Relaxed structures from a DFT study of these cases:
- S in place of one Pd atom in the top plane of the Pd(100) surface
- S in place of one Pd atom 1.9 Å below the Pd(100) surface
- S in place of one Pd atom 3.9 Å below the Pd(100) surface

They can include metastable forms, forms that only their symmetry keeps from distorting, and reference structures, such as a clean host or a free molecule. Many lattices were held, and may come from another functional. Learned potentials proposed many of the starting structures, and made any amorphous part.

A slab (47 Pd and 1 S atoms), relaxed in rev-vdW-DF2 with the first 16 atoms held:
48
Lattice="7.8173 0 0 0 7.8173 0 0 0 23.3" pbc="T T F"
Pd 0 0 5.5
Pd 3.909 0 5.5
Pd 1.954 1.954 5.5
Pd 5.863 1.954 5.5
Pd 0 3.909 5.5
Pd 3.909 3.909 5.5
Pd 1.954 5.863 5.5
Pd 5.863 5.863 5.5
Pd 1.954 0 7.454
Pd 5.863 0 7.454
Pd 0 1.954 7.454
Pd 3.909 1.954 7.454
Pd 1.954 3.909 7.454
Pd 5.863 3.909 7.454
Pd 0 5.863 7.454
Pd 3.909 5.863 7.454
Pd 3.91 0 9.4
Pd 7.816 0 9.388
Pd 1.953 1.949 9.396
Pd 5.864 1.948 9.404
Pd 3.911 3.908 9.411
Pd 7.816 3.908 9.405
Pd 1.953 5.867 9.396
Pd 5.864 5.869 9.404
Pd 1.947 3.908 11.332
Pd 5.871 3.908 11.342
Pd 1.942 -0.001 11.361
Pd 5.883 0 11.369
Pd 0.008 1.924 11.365
Pd 3.901 1.93 11.353
Pd 0.008 5.892 11.365
Pd 3.901 5.886 11.353
Pd 3.897 3.908 13.235
Pd 3.868 0 13.346
Pd 1.953 1.937 13.327
Pd 5.865 1.943 13.285
Pd 0.01 3.908 13.265
Pd 1.954 5.879 13.326
Pd 5.865 5.873 13.285
Pd 0.069 0 13.458
Pd 3.915 1.989 15.207
Pd 2.037 3.908 15.235
Pd 5.78 3.908 15.222
Pd 3.915 5.827 15.207
Pd 5.752 -0.001 15.311
Pd 7.81 2.171 15.318
Pd 7.811 5.646 15.317
S 0.13 0 15.839

A slab (47 Pd and 1 S atoms), relaxed in rev-vdW-DF2 with the first 16 atoms held:
48
Lattice="7.8173 0 0 0 7.8173 0 0 0 23.3" pbc="T T F"
Pd 0 0 5.5
Pd 3.909 0 5.5
Pd 1.954 1.954 5.5
Pd 5.863 1.954 5.5
Pd 0 3.909 5.5
Pd 3.909 3.909 5.5
Pd 1.954 5.863 5.5
Pd 5.863 5.863 5.5
Pd 1.954 0 7.454
Pd 5.863 0 7.454
Pd 0 1.954 7.454
Pd 3.909 1.954 7.454
Pd 1.954 3.909 7.454
Pd 5.863 3.909 7.454
Pd 0 5.863 7.454
Pd 3.909 5.863 7.454
Pd 3.91 0.004 9.399
Pd 7.815 0.004 9.399
Pd 1.954 1.948 9.393
Pd 5.863 1.948 9.409
Pd 3.912 3.908 9.402
Pd 7.814 3.908 9.402
Pd 1.954 5.868 9.401
Pd 5.863 5.872 9.4
Pd 1.954 0.017 11.347
Pd 1.954 3.908 11.335
Pd 3.927 5.878 11.348
Pd 7.798 5.878 11.347
Pd 5.863 0.006 11.394
Pd 3.909 1.948 11.363
Pd 7.816 1.948 11.363
Pd 5.863 3.913 11.354
Pd 1.954 5.806 13.241
Pd 5.862 1.943 13.299
Pd 1.954 1.987 13.328
Pd 3.927 3.917 13.288
Pd 7.798 3.917 13.288
Pd 5.863 5.89 13.336
Pd 0.064 0.016 13.375
Pd 3.844 0.016 13.376
S 1.955 7.197 15.065
Pd 3.94 2.016 15.246
Pd 7.785 2.016 15.245
Pd 5.863 3.922 15.243
Pd 5.863 0.033 15.275
Pd 1.954 3.893 15.262
Pd 0.008 5.846 15.297
Pd 3.901 5.846 15.297

A slab (47 Pd and 1 S atoms), relaxed in rev-vdW-DF2 with the first 16 atoms held:
48
Lattice="7.8173 0 0 0 7.8173 0 0 0 23.3" pbc="T T F"
Pd 0 0 5.5
Pd 3.909 0 5.5
Pd 1.954 1.954 5.5
Pd 5.863 1.954 5.5
Pd 0 3.909 5.5
Pd 3.909 3.909 5.5
Pd 1.954 5.863 5.5
Pd 5.863 5.863 5.5
Pd 1.954 0 7.454
Pd 5.863 0 7.454
Pd 0 1.954 7.454
Pd 3.909 1.954 7.454
Pd 1.954 3.909 7.454
Pd 5.863 3.909 7.454
Pd 0 5.863 7.454
Pd 3.909 5.863 7.454
Pd 0 0 9.395
Pd 3.908 0 9.397
Pd 1.949 1.949 9.404
Pd 5.867 1.95 9.404
Pd 0 3.909 9.397
Pd 3.908 3.908 9.411
Pd 1.95 5.867 9.404
Pd 5.867 5.867 9.404
Pd 3.908 1.939 11.345
Pd 1.939 3.908 11.345
Pd 5.877 3.908 11.345
Pd 3.908 5.877 11.345
Pd 1.922 0 11.367
Pd 5.894 0 11.368
Pd -0.001 1.923 11.367
Pd 0 5.894 11.368
Pd 3.907 3.907 13.239
Pd 3.908 0 13.277
Pd 1.934 1.935 13.288
Pd 5.881 1.936 13.288
Pd -0.001 3.908 13.277
Pd 1.937 5.88 13.286
Pd 5.878 5.88 13.285
S -0.001 0.008 14.473
Pd 3.908 2.002 15.216
Pd 2.001 3.91 15.216
Pd 5.814 3.91 15.216
Pd 3.908 5.815 15.215
Pd 2.093 -0.001 15.319
Pd 5.722 -0.001 15.318
Pd 7.816 2.098 15.324
Pd 7.816 5.728 15.312

A slab (47 Pd and 1 S atoms), relaxed in rev-vdW-DF2 with the first 16 atoms held:
48
Lattice="7.8173 0 0 0 7.8173 0 0 0 23.3" pbc="T T F"
Pd 0 0 5.5
Pd 3.909 0 5.5
Pd 1.954 1.954 5.5
Pd 5.863 1.954 5.5
Pd 0 3.909 5.5
Pd 3.909 3.909 5.5
Pd 1.954 5.863 5.5
Pd 5.863 5.863 5.5
Pd 1.954 0 7.454
Pd 5.863 0 7.454
Pd 0 1.954 7.454
Pd 3.909 1.954 7.454
Pd 1.954 3.909 7.454
Pd 5.863 3.909 7.454
Pd 0 5.863 7.454
Pd 3.909 5.863 7.454
Pd 0.018 -0.001 9.396
Pd 3.89 0 9.395
Pd 1.954 1.94 9.392
Pd 5.863 1.949 9.407
Pd 0.004 3.908 9.407
Pd 3.905 3.908 9.407
Pd 1.954 5.879 9.397
Pd 5.863 5.868 9.405
Pd 5.863 0.002 11.344
Pd 0.03 1.929 11.344
Pd 3.879 1.928 11.344
Pd 1.955 3.912 11.347
Pd 5.863 3.904 11.349
Pd 0.018 5.884 11.34
Pd 3.891 5.885 11.34
S 1.96 0.039 12.016
Pd 5.864 1.959 13.296
Pd 3.912 3.914 13.297
Pd 7.815 3.913 13.296
Pd 1.955 5.862 13.343
Pd 5.864 5.865 13.293
Pd 3.923 0.004 13.356
Pd 7.807 0.004 13.352
Pd 1.956 1.98 13.371
Pd 5.864 3.915 15.239
Pd 5.865 0.005 15.254
Pd 3.938 1.989 15.281
Pd 7.79 1.988 15.28
Pd 1.954 3.925 15.256
Pd 3.938 5.841 15.273
Pd 7.789 5.842 15.272
Pd 1.955 7.816 15.33
